Relaxed point defects in BiTa2O6F (Imma)

Each is one defect in a periodic cell, named by the atoms that it adds and removes. Nearby atoms may have rearranged, and its site needn't be the most stable one. Unless it was free, the lattice is the bulk crystal's, which may come from another functional.

O in place of one Ta atom (Bi8F8O49Ta15, charge -1), loosely relaxed in r2SCAN:
80
Lattice="-7.3048 7.5104 0 -7.3048 -7.5104 0 -7.3048 0 10.4229" pbc="T T T"
Ta -10.946 -3.767 0.015
Ta -3.634 -0.002 0.015
Ta -3.83 -3.756 0.087
Ta -11.145 -0.013 0.088
Bi -7.314 -3.847 0.223
Bi -7.692 -0.005 0.185
Bi -14.623 0.076 0.218
Bi -7.678 3.735 0.165
O -10.929 -1.915 0.566
O -3.615 -1.86 0.566
O -5.343 -3.912 1.123
O -12.648 0.142 1.132
O -9.471 -4.2 1.27
O -2.153 0.426 1.279
O -9.542 0.478 1.299
O -5.051 0.471 1.289
O -9.531 3.258 1.285
O -5.093 3.272 1.258
F -7.627 5.623 1.339
F -7.633 -1.894 1.362
O -7.395 -5.637 1.551
O -7.333 1.866 1.829
Ta -5.496 1.877 2.5
Ta -9.086 -5.64 2.62
Ta -9.265 1.875 2.747
O -13.086 1.868 3.115
O -10.913 -5.625 3.281
O -8.488 -4.261 3.835
O -8.563 0.438 3.846
O -13.156 0.746 3.804
O -10.774 1.885 3.818
O -13.144 2.991 3.796
O -8.551 3.326 3.824
O -13.035 -4.219 3.941
O -15.832 0.513 3.873
O -5.739 0.477 3.95
F -11.239 -1.714 4.057
F -11.259 5.441 4.062
O -7.262 -1.903 4.703
O -14.563 -1.817 4.695
Bi -11.224 -3.708 5.122
Bi -3.922 -0.057 5.108
Ta -14.576 -3.703 5.186
Ta -7.273 0.023 5.23
Ta -7.386 -3.722 5.332
Ta -14.696 0.031 5.375
Bi -10.83 0.024 5.439
Bi -10.836 3.711 5.448
O -7.269 1.894 5.743
O -14.559 1.891 5.854
F -11.249 -5.642 6.249
O -12.983 -3.246 6.348
O -12.969 -0.4 6.31
O -12.959 4.153 6.291
O -5.677 -0.502 6.353
O -8.751 -3.33 6.52
O -16.063 -0.412 6.544
O -8.709 -0.449 6.475
O -8.682 4.227 6.471
F -10.948 1.864 6.728
O -10.856 -1.806 6.949
O -10.853 5.552 6.953
Ta -12.704 -1.807 7.805
Ta -12.697 5.552 7.8
Ta -16.412 -1.897 7.911
Ta -9.111 -1.869 7.909
O -14.533 -1.866 8.38
O -14.535 5.611 8.354
O -12.157 -3.221 8.942
O -19.472 -0.548 8.944
O -12.26 -0.458 9.039
O -12.283 4.199 9.037
O -16.804 -3.298 9.115
O -9.478 -0.475 9.129
O -16.7 4.267 9.25
F -14.409 -5.639 9.273
O -16.701 -0.533 9.268
F -15.061 1.859 9.354
O -10.906 1.868 9.891
O -18.367 1.868 9.99

O in place of one Ta atom (Bi8F8O49Ta15, charge -3), loosely relaxed in r2SCAN:
80
Lattice="-7.3048 7.5104 0 -7.3048 -7.5104 0 -7.3048 0 10.4229" pbc="T T T"
Ta -3.597 -0.041 0.033
Ta -3.804 -3.791 0.064
Ta -11.133 -0.044 0.117
Bi -7.7 -0.049 0.077
Bi -7.221 -3.88 0.178
Bi -14.55 0.094 0.19
O -10.922 -1.931 0.554
O -3.587 -1.891 0.558
O -5.302 -3.927 1.138
O -12.621 0.135 1.188
O -9.476 3.239 1.217
O -5.063 3.265 1.249
F -7.592 5.583 1.248
O -9.487 -4.186 1.262
F -7.604 -1.908 1.303
O -4.989 0.45 1.321
O -2.137 0.386 1.283
O -9.509 0.461 1.27
O -7.408 -5.637 1.424
O -7.276 1.828 1.794
Ta -5.45 1.879 2.491
Ta -9.032 -5.634 2.553
Ta -9.16 1.877 2.686
O -10.865 -5.616 3.26
O -13.109 1.882 3.36
O -8.479 3.348 3.736
O -8.455 -4.244 3.766
O -8.495 0.441 3.798
O -10.686 1.882 3.756
O -12.998 -4.22 3.946
O -15.826 0.528 3.85
F -11.338 -1.771 3.979
O -5.692 0.505 3.985
F -11.36 5.521 3.991
O -13.005 0.71 4.172
O -12.992 3.052 4.168
O -14.561 -1.782 4.648
O -7.254 -1.864 4.661
Bi -11.205 -3.703 5.14
Ta -14.577 -3.614 5.124
Bi -3.909 -0.054 5.142
Ta -7.387 -3.661 5.236
Bi -11.118 0.09 5.232
Ta -7.274 0.1 5.241
Bi -11.11 3.658 5.244
Ta -14.711 0.131 5.36
O -7.279 1.931 5.726
O -14.704 1.931 5.909
F -11.255 -5.631 6.278
O -12.98 -3.231 6.337
O -13.018 4.212 6.335
O -5.677 -0.486 6.375
O -13.034 -0.425 6.375
O -15.88 -3.252 6.495
O -8.763 -3.269 6.463
O -8.576 -0.452 6.548
O -16.064 -0.443 6.536
F -11.228 1.875 6.596
O -10.884 -1.808 6.963
O -10.882 5.572 6.978
Ta -16.425 -1.938 7.844
Ta -12.726 -1.815 7.829
Ta -9.13 -1.827 7.829
Ta -12.722 5.567 7.826
O -14.547 5.514 8.439
O -14.539 -1.814 8.465
O -12.203 -3.264 8.957
O -19.549 -0.525 9.005
O -12.278 4.198 9.037
O -16.802 -3.332 9.083
O -12.253 -0.485 9.067
O -9.465 -0.471 9.122
F -14.269 -5.654 9.197
O -16.733 -0.555 9.244
F -15.044 1.825 9.249
O -16.735 4.254 9.195
O -10.898 1.844 9.88
O -18.358 1.842 9.98
Ta -10.914 3.714 10.411
Bi -14.975 3.755 10.411

O in place of one Ta atom (Bi8F8O49Ta15, charge -5), loosely relaxed in r2SCAN:
80
Lattice="-7.3048 7.5104 0 -7.3048 -7.5104 0 -7.3048 0 10.4229" pbc="T T T"
Ta -3.584 -3.609 0.105
Bi -7.479 0.055 0.086
Ta -10.93 -3.598 0.218
Bi -14.23 0.333 0.538
O -10.871 -1.766 0.602
O -3.605 -1.754 0.579
O -5.19 -4.014 1.014
O -7.785 -5.169 1.107
F -7.433 -1.931 1.145
O -12.244 0.43 1.212
O -9.372 0.535 1.223
O -5.148 0.535 1.236
O -5.278 3.341 1.266
O -2.291 0.485 1.388
O -9.541 3.351 1.408
F -7.082 5.678 1.395
O -9.957 -4.163 1.721
O -7.313 1.795 1.997
Ta -9.006 -5.646 2.598
Ta -5.452 1.942 2.587
O -14.254 1.13 2.728
Ta -9.169 1.928 2.664
O -10.962 -5.736 3.42
O -10.942 1.903 3.449
O -13.714 0.219 3.709
F -10.764 -1.986 3.838
O -13.202 -4.238 3.921
O -8.761 0.4 3.932
O -5.808 0.413 3.906
F -10.926 5.448 3.944
O -16.279 0.409 4.048
O -8.724 3.216 4.047
O -8.754 -4.313 4.083
O -12.921 3.319 4.386
Bi -11.595 0.063 4.529
O -7.314 -1.996 4.639
O -14.79 -1.976 4.805
Bi -3.811 0.014 4.968
Ta -7.341 -0.134 5.092
Bi -10.896 3.526 5.069
Bi -10.599 -3.692 5.291
Ta -14.491 3.61 5.325
Ta -14.479 -3.88 5.352
Ta -14.961 -0.145 5.356
O -7.193 1.773 5.774
O -14.715 1.747 5.865
O -13.148 -0.445 6.215
F -11.059 1.479 6.151
F -10.899 -5.71 6.31
O -5.687 -0.613 6.345
O -8.852 -3.275 6.515
O -13.044 -3.249 6.468
O -16.394 -0.588 6.531
O -8.369 -0.511 6.648
O -15.91 -3.457 6.7
O -10.855 -1.708 6.904
O -13.493 4.18 6.854
O -10.977 5.238 7.231
Ta -12.649 -1.717 7.725
Ta -12.773 5.689 7.824
Ta -16.446 -2.078 7.912
Ta -9.094 -1.748 7.892
O -14.528 -1.791 8.316
O -14.561 5.749 8.762
O -12.141 -3.093 8.972
O -19.453 -0.405 8.995
O -9.663 -0.368 9.045
O -12.393 -0.355 9.071
F -13.864 -5.713 9.227
O -16.595 -0.525 9.236
O -16.674 4.357 9.231
F -14.635 1.956 9.312
O -16.749 -3.295 9.353
O -12.487 4.34 9.356
O -18.089 1.996 9.819
O -10.914 2.004 9.936
Bi -14.191 -3.731 10.223
Ta -18.201 0.174 10.337
Bi -14.452 4.012 10.333
Ta -10.969 0.157 10.407

O in place of one Ta atom (Bi8F8O49Ta15, charge -7), loosely relaxed in r2SCAN:
80
Lattice="-7.3048 7.5104 0 -7.3048 -7.5104 0 -7.3048 0 10.4229" pbc="T T T"
Ta -10.829 -3.517 0.093
Ta -3.609 -3.51 0.119
Bi -7.037 3.939 0.073
O -10.94 -1.655 0.544
O -3.658 -1.657 0.569
O -12.502 0.672 1.008
O -5.212 0.665 1.108
O -9.624 0.632 1.216
O -2.275 0.677 1.16
F -7.008 5.893 1.222
O -5.214 -4.08 1.314
F -6.955 -1.683 1.258
O -5.186 3.468 1.305
O -9.582 -4.073 1.423
O -9.638 3.452 1.445
O -7.341 -5.727 1.516
O -7.365 2.053 1.78
Ta -9.167 1.909 2.59
Ta -5.512 2.024 2.643
Ta -8.943 -5.543 2.678
Ta -13.038 1.997 2.703
O -11.021 -5.549 3.188
O -10.983 1.994 3.294
O -16.284 0.433 3.734
O -13.008 0.399 3.67
O -5.999 0.496 3.742
F -10.813 5.415 3.67
O -8.692 0.473 3.807
O -6.054 3.26 4.01
F -11.147 -2.175 4.058
O -8.779 3.214 4.123
O -9.091 -4.246 4.164
O -12.859 3.259 4.218
O -7.337 -2.027 4.441
Bi -3.507 -0.073 4.696
Bi -11.246 -0.036 4.788
Ta -7.309 -0.293 5.022
Ta -14.637 3.359 5.148
O -14.597 -1.981 5.194
Bi -10.758 3.692 5.156
Ta -7.288 3.412 5.547
Bi -10.797 -3.847 5.55
O -7.249 1.612 5.912
O -14.704 1.812 5.962
O -16.911 -0.845 6.189
F -10.871 1.753 6.177
F -10.81 -5.936 6.3
O -5.789 -0.664 6.286
O -8.732 -0.639 6.366
O -12.466 -0.432 6.444
O -8.851 -3.347 6.492
O -14.647 -1.548 6.569
O -13.43 4.177 6.589
O -13.157 -3.537 6.742
O -8.812 3.9 6.692
O -10.999 -2.262 7.285
O -11.029 5.096 7.344
Ta -16.398 -1.858 7.673
Ta -12.916 -1.761 7.67
Ta -12.822 5.533 7.688
Ta -9.149 -1.871 7.794
O -14.65 5.674 8.589
O -14.651 -1.751 8.835
O -16.934 -0.382 8.908
O -9.726 -0.369 8.916
O -19.759 -0.358 9.02
F -14.255 -5.395 9.074
O -12.555 -0.349 9.13
O -16.772 -3.134 9.249
F -14.295 2.09 9.211
O -12.505 -3.086 9.308
O -16.77 4.363 9.304
O -12.55 4.375 9.364
O -18.215 2.099 9.792
O -10.983 2.108 9.805
Ta -18.231 0.229 10.217
Bi -14.306 0.124 10.346
Bi -21.575 0.188 10.27
Ta -10.887 0.264 10.325
Bi -14.328 -3.55 10.383

O in place of one Ta atom (Bi8F8O49Ta15, charge -2, atomic moments summing to 0.9 μB), loosely relaxed in r2SCAN:
80
Lattice="-7.3048 7.5104 0 -7.3048 -7.5104 0 -7.3048 0 10.4229" pbc="T T T"
Ta -3.617 -0.042 0.034
Ta -3.823 -3.797 0.059
Ta -11.134 -0.045 0.117
Bi -7.689 -0.023 0.119
Bi -7.682 3.733 0.061
Bi -7.274 -3.886 0.188
Bi -14.562 0.089 0.211
O -10.925 -1.935 0.545
O -3.605 -1.893 0.548
O -5.322 -3.941 1.122
O -9.482 -4.19 1.248
O -12.62 0.142 1.188
O -9.503 3.242 1.231
O -5.074 3.267 1.244
F -7.604 -1.906 1.308
O -5.022 0.449 1.31
O -2.164 0.392 1.287
O -9.517 0.462 1.277
F -7.602 5.588 1.283
O -7.41 -5.644 1.459
O -7.293 1.843 1.764
Ta -5.472 1.877 2.486
Ta -9.051 -5.637 2.56
Ta -9.189 1.878 2.698
O -10.884 -5.612 3.258
O -13.111 1.894 3.339
O -8.455 3.342 3.723
O -8.453 -4.251 3.78
O -8.482 0.443 3.783
O -15.802 0.531 3.845
O -10.672 1.896 3.814
O -13.014 -4.217 3.931
F -11.303 -1.698 4.025
O -5.711 0.507 3.973
F -11.308 5.49 4.033
O -12.962 0.763 4.082
O -12.956 3.031 4.065
O -7.254 -1.874 4.676
O -14.558 -1.793 4.663
Bi -11.22 -3.692 5.1
Bi -3.92 -0.043 5.129
Ta -14.583 -3.665 5.15
Ta -7.281 0.063 5.234
Ta -7.403 -3.679 5.277
Ta -14.712 0.055 5.357
Bi -10.984 0.061 5.384
Bi -10.993 3.712 5.376
O -7.293 1.923 5.733
O -14.591 1.915 5.838
F -11.249 -5.613 6.249
O -12.983 -3.238 6.324
O -13.002 -0.412 6.344
O -12.999 4.203 6.312
O -5.684 -0.473 6.367
O -8.67 4.251 6.438
O -8.768 -3.299 6.477
O -16.068 -0.407 6.534
O -8.67 -0.444 6.488
F -11.128 1.891 6.683
O -10.877 -1.797 6.949
O -10.878 5.583 6.958
Ta -12.715 -1.825 7.813
Ta -12.717 5.58 7.814
Ta -16.429 -1.924 7.87
Ta -9.129 -1.838 7.864
O -14.544 -1.857 8.384
O -14.549 5.57 8.378
O -12.186 -3.262 8.934
O -19.536 -0.529 8.997
O -12.281 4.205 9.02
O -16.809 -3.329 9.07
O -12.272 -0.491 9.059
O -9.479 -0.47 9.117
F -14.324 -5.664 9.216
O -16.719 -0.558 9.245
O -16.723 4.262 9.202
F -15.067 1.835 9.278
O -10.915 1.842 9.877
O -18.357 1.838 9.976
Ta -10.935 3.709 10.406

O in place of one Ta atom (Bi8F8O49Ta15, charge -6, atomic moments summing to 0.7 μB), loosely relaxed in r2SCAN:
80
Lattice="-7.3048 7.5104 0 -7.3048 -7.5104 0 -7.3048 0 10.4229" pbc="T T T"
Ta -10.844 -3.505 0.082
Ta -3.602 -3.499 0.119
Bi -7.053 3.946 0.076
O -10.946 -1.644 0.523
O -3.655 -1.649 0.554
O -12.504 0.685 1.007
O -5.226 0.665 1.097
O -9.641 0.633 1.225
O -2.301 0.676 1.15
F -6.993 5.92 1.194
O -5.185 -4.087 1.288
F -6.945 -1.67 1.254
O -5.198 3.462 1.299
O -9.635 -4.077 1.424
O -9.629 3.451 1.442
O -7.35 -5.644 1.597
O -7.375 2.039 1.765
Ta -9.033 -5.597 2.645
Ta -9.157 1.91 2.584
Ta -5.53 2.016 2.625
Ta -12.955 1.937 2.676
O -11.034 -5.541 3.206
O -10.986 2.006 3.301
O -12.982 0.369 3.684
O -6.001 0.491 3.734
F -10.788 5.43 3.713
O -16.307 0.421 3.752
O -8.688 0.472 3.799
O -6.095 3.248 3.982
O -8.958 -4.275 4.121
F -11.134 -2.181 4.067
O -8.794 3.208 4.123
O -13 3.26 4.133
O -7.331 -2.032 4.478
Bi -3.532 -0.075 4.745
Bi -11.221 -0.054 4.822
Ta -7.312 -0.292 5.012
O -14.598 -1.998 5.179
Bi -10.708 3.683 5.172
Ta -14.616 3.378 5.293
Bi -10.76 -3.853 5.545
Ta -7.272 3.408 5.542
O -7.251 1.611 5.915
O -14.663 1.757 5.95
O -16.896 -0.834 6.208
F -10.887 1.753 6.192
F -10.791 -5.921 6.34
O -5.777 -0.667 6.281
O -8.747 -0.648 6.351
O -8.837 -3.37 6.523
O -12.473 -0.444 6.452
O -14.643 -1.606 6.564
O -8.863 3.892 6.64
O -13.108 -3.559 6.699
O -13.448 4.166 6.674
O -10.987 -2.28 7.254
O -11.035 5.112 7.352
Ta -16.392 -1.869 7.679
Ta -12.909 -1.786 7.663
Ta -12.808 5.582 7.72
Ta -9.152 -1.844 7.809
O -14.653 5.742 8.597
O -14.645 -1.761 8.828
O -16.919 -0.379 8.909
O -9.756 -0.352 8.892
O -19.773 -0.328 9.025
F -14.258 -5.374 9.067
O -12.563 -0.352 9.122
O -16.768 -3.142 9.242
F -14.297 2.099 9.217
O -12.496 -3.089 9.292
O -16.752 4.377 9.301
O -12.57 4.399 9.372
O -18.197 2.102 9.781
O -11.002 2.111 9.789
Ta -18.208 0.242 10.205
Bi -14.325 0.123 10.328
Bi -21.572 0.209 10.257
Ta -10.93 0.274 10.294
Bi -14.309 -3.545 10.398

O in place of one Bi atom (Bi7F8O49Ta16, charge -3), loosely relaxed in r2SCAN:
80
Lattice="-7.3048 7.5104 0 -7.3048 -7.5104 0 -7.3048 0 10.4229" pbc="T T T"
Ta -10.866 -0.124 0.075
Ta -3.754 -0.121 0.069
Bi -7.022 4.016 0.115
O -3.732 -1.956 0.57
O -10.891 -1.949 0.602
F -7.205 -2.005 1.142
O -5.242 -4.33 1.192
O -5.194 3.292 1.234
F -6.849 5.789 1.176
O -9.587 -4.313 1.297
O -9.351 0.466 1.268
O -5.262 0.484 1.259
O -2.476 0.438 1.439
O -9.733 3.259 1.382
O -12.102 0.469 1.457
O -7.332 -5.565 2.03
O -7.347 2.01 1.956
Ta -9.158 -5.719 2.568
Ta -12.767 1.761 2.615
Ta -9.149 1.933 2.612
Ta -5.495 1.887 2.646
O -10.997 -5.57 3.432
O -10.996 1.901 3.507
O -13.227 -4.211 3.899
O -13.273 0.461 3.932
O -5.953 0.479 3.896
O -8.773 3.291 3.938
O -8.829 -4.241 4.004
F -10.614 -1.863 3.989
O -8.883 0.475 4.013
O -13.099 3.301 3.984
F -10.872 5.638 4.014
O -16.185 0.471 4.057
O -7.302 -1.868 4.666
O -14.634 -1.84 4.668
Bi -10.667 -3.753 5.195
Ta -7.291 -3.723 5.21
Bi -10.677 0.004 5.231
Ta -7.278 0.046 5.225
Bi -11.186 3.75 5.213
Ta -7.321 3.794 5.174
Bi -17.989 -0.02 5.28
Ta -14.573 0.017 5.288
O -7.33 1.887 5.746
O -14.609 1.902 5.797
O -8.837 -3.257 6.42
O -8.872 -0.457 6.435
F -10.631 -5.615 6.454
O -13.241 -3.292 6.512
O -16.182 -0.466 6.466
F -10.887 1.89 6.457
O -13.104 4.225 6.463
O -8.768 4.238 6.469
O -13.277 -0.487 6.596
O -5.982 -0.446 6.567
O -11.004 -1.904 6.997
O -11.004 5.641 6.966
Ta -16.455 -1.969 7.82
Ta -12.799 -1.951 7.806
Ta -9.158 -1.827 7.896
Ta -12.788 5.731 7.868
F -14.617 -5.734 8.41
O -14.658 -1.971 8.5
O -14.647 5.555 8.465
O -17.026 -3.339 9.015
O -9.656 -3.277 9.071
O -19.44 -0.528 9.074
O -9.769 -0.518 9.078
O -12.527 -3.396 9.169
O -12.562 -0.57 9.23
O -16.674 -0.538 9.218
O -12.531 4.269 9.245
F -14.477 1.906 9.4
O -14.427 -6.176 9.812
O -18.211 1.81 9.857
O -11.029 1.818 9.88
Bi -14.384 -4.061 10.419
Bi -14.624 -0.07 10.404
Ta -18.265 3.629 10.358
Ta -10.941 3.636 10.405

O in place of one Bi atom (Bi7F8O49Ta16, charge -2, atomic moments summing to 0.9 μB), loosely relaxed in r2SCAN:
80
Lattice="-7.3048 7.5104 0 -7.3048 -7.5104 0 -7.3048 0 10.4229" pbc="T T T"
Bi -7.003 -3.961 0.008
Ta -10.856 -0.135 0.088
Ta -3.756 -0.132 0.084
Bi -7.015 4.058 0.122
O -10.896 -1.944 0.6
O -3.74 -1.948 0.575
F -7.138 -2.14 1.1
F -6.82 5.865 1.103
O -5.244 -4.31 1.201
O -5.293 0.498 1.248
O -5.208 3.314 1.244
O -9.588 -4.3 1.296
O -9.414 0.481 1.303
O -2.488 0.448 1.441
O -12.151 0.476 1.429
O -9.728 3.283 1.388
O -7.363 2.001 1.95
O -7.345 -5.598 1.979
Ta -9.161 -5.695 2.568
Ta -12.792 1.747 2.619
Ta -9.16 1.934 2.606
Ta -5.503 1.911 2.656
O -11.009 -5.542 3.412
O -11.011 1.9 3.491
O -13.289 0.458 3.936
O -5.962 0.496 3.898
O -5.966 3.303 3.903
O -8.816 -4.24 4
F -10.549 -1.859 3.985
O -8.888 0.494 4.019
O -13.115 3.303 3.969
O -8.825 3.3 3.966
F -10.839 5.644 4.034
O -16.203 0.488 4.065
O -14.644 -1.829 4.676
O -7.305 -1.85 4.657
Bi -10.639 -3.752 5.183
Ta -7.267 -3.691 5.206
Bi -10.676 0.016 5.208
Ta -7.282 0.071 5.226
Bi -11.152 3.734 5.178
Ta -7.361 3.825 5.175
Bi -17.995 -0.01 5.296
Ta -14.608 0.056 5.295
O -14.611 1.914 5.801
O -7.345 1.896 5.775
O -8.838 -3.238 6.41
O -8.887 -0.459 6.434
F -10.839 1.897 6.438
F -10.597 -5.599 6.453
O -13.301 -3.284 6.55
O -16.19 -0.467 6.476
O -13.11 4.245 6.468
O -8.805 4.253 6.475
O -13.334 -0.484 6.631
O -6 -0.443 6.575
O -11.03 -1.913 7.03
O -11.011 5.672 7.023
Ta -16.461 -1.957 7.849
Ta -12.818 -1.932 7.794
Ta -9.17 -1.824 7.885
Ta -12.794 5.731 7.864
F -14.465 -6.143 8.365
O -14.663 5.566 8.468
O -14.673 -1.999 8.592
O -17.039 -3.34 9.023
O -9.653 -3.277 9.067
O -19.527 -0.481 9.111
O -9.774 -0.508 9.083
O -12.544 -3.375 9.202
O -16.714 -0.514 9.2
O -12.605 -0.547 9.251
O -12.537 4.286 9.251
F -14.443 1.889 9.383
O -14.073 -6.552 9.638
O -18.226 1.822 9.858
O -11.038 1.817 9.884
Bi -14.541 -0.007 10.386
Ta -18.24 3.623 10.353
Ta -10.951 3.622 10.407

Ta in place of one F atom (Bi8F7O48Ta17, charge +6), relaxed in r2SCAN:
80
Lattice="-7.3048 7.5104 0 -7.3048 -7.5104 0 -7.3048 0 10.4229" pbc="T T T"
Bi -14.349 -0.054 0.005
Ta -3.599 -0.112 0.131
Ta -10.905 3.858 0.131
O -3.707 -1.889 0.773
F -6.919 -1.891 1.124
O -5.214 -4.312 1.218
O -12.521 0.485 1.185
O -5.209 0.5 1.213
O -5.165 3.193 1.203
F -6.929 5.542 1.169
O -9.744 -4.254 1.375
O -9.814 0.407 1.355
O -2.387 0.513 1.404
O -9.748 3.183 1.47
O -7.406 -5.674 1.944
O -7.412 1.788 1.95
Ta -9.237 1.727 2.621
Ta -12.874 1.871 2.6
Ta -5.579 1.881 2.601
Ta -9.213 -5.576 2.711
O -11.09 -5.665 3.461
O -11.089 1.792 3.486
O -13.278 3.23 3.922
F -11.308 -2.054 4.039
O -13.198 0.387 3.952
O -8.886 0.396 4.032
O -5.925 0.443 3.99
O -16.114 0.478 4.022
O -5.966 3.246 4
F -11.221 5.63 4.002
O -8.866 -4.257 4.102
O -8.912 3.15 4.077
O -7.373 -1.888 4.608
O -14.8 -1.984 4.659
Ta -7.3 -3.641 5.111
Ta -14.688 -0.212 5.071
Bi -4.072 -0.065 5.09
Bi -11.25 0.009 5.105
Bi -11.349 -3.812 5.206
Bi -10.8 3.683 5.201
Ta -7.477 -0.002 5.267
Ta -7.441 3.618 5.319
O -14.564 1.814 5.93
O -7.397 1.809 5.905
O -13.105 -0.584 6.399
F -11.045 1.82 6.366
O -13.234 -3.338 6.501
O -5.863 -0.517 6.462
O -13.228 4.232 6.511
O -8.893 4.247 6.521
O -8.7 -0.681 6.583
F -10.462 -5.741 6.796
O -8.627 -3.724 6.804
O -15.885 -0.184 6.764
O -10.952 -2.154 7.106
O -10.958 5.708 7.059
Ta -15.833 1.825 7.288
Ta -12.767 -1.884 7.808
Ta -12.77 5.582 7.759
Ta -9.156 -1.958 7.919
Ta -16.481 -1.887 7.932
O -14.631 -1.943 8.557
O -14.594 5.535 8.659
O -14.943 1.829 8.885
F -14.084 -5.704 9.243
O -9.635 -0.641 9.182
O -16.958 -0.464 9.165
O -12.499 -0.517 9.214
O -16.957 -3.152 9.258
O -12.462 -3.242 9.269
O -19.772 -0.572 9.282
O -16.753 4.198 9.349
O -12.425 4.229 9.252
O -18.244 2.015 9.627
O -10.91 1.718 9.654
Bi -14.303 -3.795 10.349
Ta -18.308 0.34 10.258
Ta -10.951 3.379 10.318
Bi -14.391 3.797 10.299
Bi -14.312 -0.049 10.411

Ta in place of one F atom (Bi8F7O48Ta17, charge -4), loosely relaxed in r2SCAN:
80
Lattice="-7.3048 7.5104 0 -7.3048 -7.5104 0 -7.3048 0 10.4229" pbc="T T T"
Ta -3.585 -0.078 0.05
Ta -11.019 3.701 0.028
Bi -7.325 -3.596 0.062
Ta -11.027 -0.086 0.117
Bi -7.26 7.355 0.09
O -10.963 -1.93 0.618
O -3.666 -1.906 0.602
O -9.376 -4.239 1.233
O -5.235 -4.209 1.273
O -12.548 0.431 1.308
O -4.938 0.446 1.339
O -2.12 0.447 1.29
O -4.925 3.26 1.312
F -7.358 -1.974 1.394
O -9.729 0.463 1.434
O -9.718 3.264 1.404
F -7.296 5.689 1.369
O -7.299 -5.652 1.945
O -7.381 1.86 2.156
Ta -5.534 1.866 2.424
Ta -9.117 -5.643 2.621
Ta -12.765 1.901 2.594
Ta -9.218 1.882 2.589
O -10.982 -5.623 3.283
O -11.019 1.876 3.485
F -11.062 -1.603 3.792
O -13.202 3.285 3.927
F -11.045 5.546 3.862
O -13.211 -4.271 3.952
O -8.687 -4.279 3.978
O -15.985 0.549 4.001
O -13.164 0.508 3.97
O -5.891 0.537 3.994
O -8.845 3.277 4.028
O -8.843 0.513 4.061
O -14.674 -1.907 4.618
O -7.383 -1.811 4.644
Bi -11.349 -4.032 5.148
Ta -7.263 -3.597 5.107
Ta -14.547 -0.131 5.118
Bi -10.951 -0.049 5.237
Bi -4.056 0.397 5.231
Ta -7.397 3.7 5.221
Ta -7.406 0.091 5.261
Bi -10.911 3.923 5.253
O -7.382 1.903 5.916
O -14.463 1.888 5.956
O -13.115 -3.353 6.402
O -13.057 -0.564 6.381
F -10.91 1.939 6.426
O -13.069 4.348 6.371
O -8.837 4.316 6.433
O -8.825 -0.516 6.475
O -5.809 -0.354 6.462
O -8.531 -3.572 6.701
O -15.83 -0.182 6.706
O -10.881 -1.989 6.917
O -10.883 5.723 6.916
Ta -15.649 1.889 7.448
F -17.572 1.838 7.451
Ta -12.68 -1.932 7.795
Ta -12.688 5.681 7.801
Ta -9.126 -1.934 7.857
Ta -16.419 -1.797 7.854
O -14.547 -2.012 8.291
O -14.554 5.72 8.293
O -9.783 -3.276 9.045
O -12.105 -0.56 8.987
O -17.161 -0.525 9.048
O -12.077 4.29 8.957
O -12.489 -3.292 9.18
O -16.664 -3.18 9.205
O -9.369 -0.6 9.224
O -19.854 -0.512 9.254
F -14.646 -5.636 9.395
Bi -14.578 0.519 9.731
Bi -14.546 3.214 9.729
O -10.872 1.844 9.867
O -18.349 1.837 9.977
Ta -18.184 -3.811 10.408

Ta in place of one O atom (Bi8F8O47Ta17, charge +1), loosely relaxed in r2SCAN:
80
Lattice="-7.3048 7.5104 0 -7.3048 -7.5104 0 -7.3048 0 10.4229" pbc="T T T"
Ta -10.957 -3.544 0.132
Ta -3.677 -3.533 0.097
Bi -7.301 -4.115 0.312
O -11.02 -1.727 0.636
O -3.551 -1.73 0.602
F -7.264 6.39 0.683
F -7.571 -1.774 1.112
O -9.492 0.547 1.179
O -9.41 -4.036 1.341
O -12.5 0.564 1.308
O -4.93 0.55 1.269
O -2.03 0.597 1.275
O -5.207 -4.005 1.361
O -9.711 3.274 1.504
O -4.955 3.283 1.487
Ta -14.592 0.458 1.973
O -7.304 1.821 2.007
Ta -5.458 1.793 2.583
Ta -9.139 1.868 2.636
Ta -9.297 -5.381 2.686
Ta -12.613 2.146 2.691
O -10.932 1.554 3.477
O -10.967 -5.866 3.566
O -15.847 0.369 3.622
O -13.389 0.405 3.626
O -8.774 0.282 3.902
O -5.826 0.289 3.925
O -8.675 -4.287 4.047
O -13.089 -4.398 4.128
F -11.077 -2.14 4.053
O -8.827 3.116 4.127
O -13.058 3.224 4.142
F -10.87 5.388 4.074
O -14.619 -2.084 4.641
O -7.274 -2.091 4.709
Ta -7.312 -0.269 5.071
Bi -10.733 -0.172 5.121
Bi -3.886 -0.142 5.15
Ta -14.624 -0.255 5.151
Bi -11.298 -3.902 5.422
Ta -14.577 3.496 5.432
Ta -7.287 3.513 5.403
Bi -10.688 3.646 5.454
O -14.605 1.667 5.797
O -7.314 1.671 5.837
O -13.063 -0.571 6.3
O -16.15 -0.549 6.331
O -8.78 -0.645 6.422
O -5.844 -0.647 6.443
F -10.64 1.621 6.441
F -11.366 -5.889 6.496
O -13.134 -3.352 6.564
O -8.768 4.179 6.561
O -8.66 -3.431 6.676
O -13.113 4.04 6.655
O -10.944 -2.027 7.031
O -10.942 5.542 7.028
Ta -9.179 -1.983 7.806
Ta -12.731 5.52 7.8
Ta -16.421 -1.814 7.865
Ta -12.753 -1.736 7.897
F -14.786 -4.702 8.492
O -14.597 -1.647 8.474
O -14.59 5.525 8.52
Bi -7.315 0.682 8.948
O -19.669 -0.429 9.033
O -12.131 -0.384 9.023
O -16.835 -0.37 9.148
O -9.367 -0.375 9.061
O -16.97 -3.101 9.162
O -12.326 -3.122 9.188
O -16.705 4.287 9.347
F -14.715 2.19 9.392
O -12.533 4.277 9.365
O -18.384 2.019 9.937
O -10.827 2.035 9.929
Bi -14.596 4.108 10.328
Bi -15.006 0.028 10.397
Ta -18.454 0.181 10.41
Ta -10.779 0.199 10.396
